Relaxed structures: Fm-3m YP(100) on Fm-3m NdSb(100)

5 cells of YP(100) on 4 of NdSb(100), with [031] along [011]; the film is strained by +0.8% and +0.8% in the plane and +0.1% along its normal. The learned potential PET-MAD placed the film on the substrate, for up to three pairs of terminations. DFT then relaxed up to 6 Å on each side of the interface, with the rest of the substrate held and the rest of the film rigid, and the same atoms of each slab alone.

The interface (16 Nd, 25 P, 16 Sb and 25 Y atoms), relaxed in r2SCAN+rVV10:
82
Lattice="9.0317 0 0 0 9.0317 0 0 0 38.4" pbc="T T F"
Sb 4.513 0.017 7.009
Sb 9.028 0.017 7.009
Sb 4.513 4.532 7.009
Sb 9.028 4.532 7.009
Nd 2.258 2.276 7.164
Nd 6.773 2.276 7.164
Nd 2.258 6.792 7.164
Nd 6.773 6.792 7.164
Nd 0 0.011 10.324
Nd 4.516 0.011 10.324
Sb 2.254 2.27 10.341
Sb 6.77 2.27 10.341
Nd 0 4.527 10.324
Nd 4.516 4.527 10.324
Sb 2.254 6.786 10.341
Sb 6.77 6.786 10.341
Sb 4.511 0.007 13.508
Sb 9.029 0.019 13.531
Nd 2.245 2.295 13.549
Nd 6.791 2.286 13.541
Sb 4.512 4.526 13.534
Sb 9.03 4.525 13.537
Nd 6.781 6.76 13.543
Nd 2.23 6.769 13.553
Nd 4.536 8.98 16.548
Nd 9.018 0.08 16.709
Sb 6.805 2.251 16.736
Nd 4.518 4.475 16.744
Sb 6.71 6.732 16.747
Sb 2.305 2.326 16.806
Nd 8.987 4.581 16.795
Sb 2.139 6.843 16.79
P 8.771 4.861 19.82
P 1.414 1.196 19.93
Y 7.749 2.197 19.932
P 5.066 3.208 19.88
P 6.929 8.584 19.894
Y 2.4 3.953 19.965
Y 6.077 5.911 19.956
P 3.423 6.738 19.951
Y 0.688 7.552 19.997
Y 4.179 0.446 20.142
Y 8.73 4.904 22.746
P 4.21 0.423 22.801
Y 1.469 1.301 22.767
P 7.806 2.222 22.758
Y 5.123 3.15 22.754
P 2.396 3.999 22.753
P 6.053 5.836 22.766
Y 3.325 6.702 22.778
P 0.614 7.595 22.767
Y 6.946 8.536 22.761
Y 4.216 0.402 25.593
P 1.506 1.305 25.593
Y 7.828 2.208 25.593
P 5.119 3.112 25.593
Y 2.409 4.015 25.593
P 8.732 4.918 25.593
Y 6.022 5.821 25.593
P 3.313 6.724 25.593
Y 0.603 7.627 25.593
P 6.925 8.531 25.593
P 4.215 0.402 28.407
Y 1.508 1.304 28.435
P 7.828 2.208 28.407
Y 5.12 3.111 28.435
P 2.409 4.015 28.407
Y 8.733 4.917 28.435
P 6.022 5.821 28.407
Y 3.314 6.723 28.435
P 0.603 7.627 28.407
Y 6.927 8.53 28.435
Y 4.218 0.401 31.154
Y 7.83 2.208 31.154
Y 2.411 4.014 31.154
Y 6.024 5.82 31.154
Y 0.605 7.627 31.154
P 1.51 1.305 31.275
P 5.122 3.112 31.275
P 8.735 4.918 31.275
P 3.316 6.724 31.275
P 6.929 8.53 31.275

The strained slab of Fm-3m YP(100) alone (25 P and 25 Y atoms), relaxed in r2SCAN+rVV10:
50
Lattice="9.0317 0 0 0 9.0317 0 0 0 25.6" pbc="T T F"
P 1.496 1.315 7.117
P 5.108 3.121 7.117
P 8.721 4.928 7.117
P 3.302 6.734 7.117
P 6.915 8.54 7.117
Y 4.203 0.411 7.238
Y 7.816 2.218 7.238
Y 2.397 4.024 7.238
Y 6.01 5.83 7.238
Y 0.591 7.637 7.238
P 4.201 0.412 9.985
Y 1.493 1.314 9.957
P 7.814 2.219 9.985
Y 5.106 3.12 9.957
P 2.395 4.025 9.985
Y 8.718 4.927 9.957
P 6.008 5.831 9.985
Y 3.299 6.733 9.957
P 0.589 7.638 9.985
Y 6.912 8.539 9.957
Y 4.203 0.413 12.801
P 1.493 1.316 12.801
Y 7.815 2.219 12.801
P 5.106 3.122 12.801
Y 2.396 4.026 12.801
P 8.719 4.929 12.801
Y 6.009 5.832 12.801
P 3.3 6.735 12.801
Y 0.59 7.638 12.801
P 6.912 8.541 12.801
P 4.202 0.413 15.615
Y 1.495 1.315 15.643
P 7.815 2.219 15.615
Y 5.107 3.122 15.643
P 2.396 4.026 15.615
Y 8.72 4.928 15.643
P 6.009 5.832 15.615
Y 3.301 6.734 15.643
P 0.59 7.638 15.615
Y 6.914 8.54 15.643
Y 4.205 0.412 18.362
Y 7.817 2.218 18.362
Y 2.398 4.025 18.362
Y 6.011 5.831 18.362
Y 0.592 7.637 18.362
P 1.497 1.316 18.483
P 5.109 3.122 18.483
P 8.722 4.929 18.483
P 3.303 6.735 18.483
P 6.916 8.541 18.483
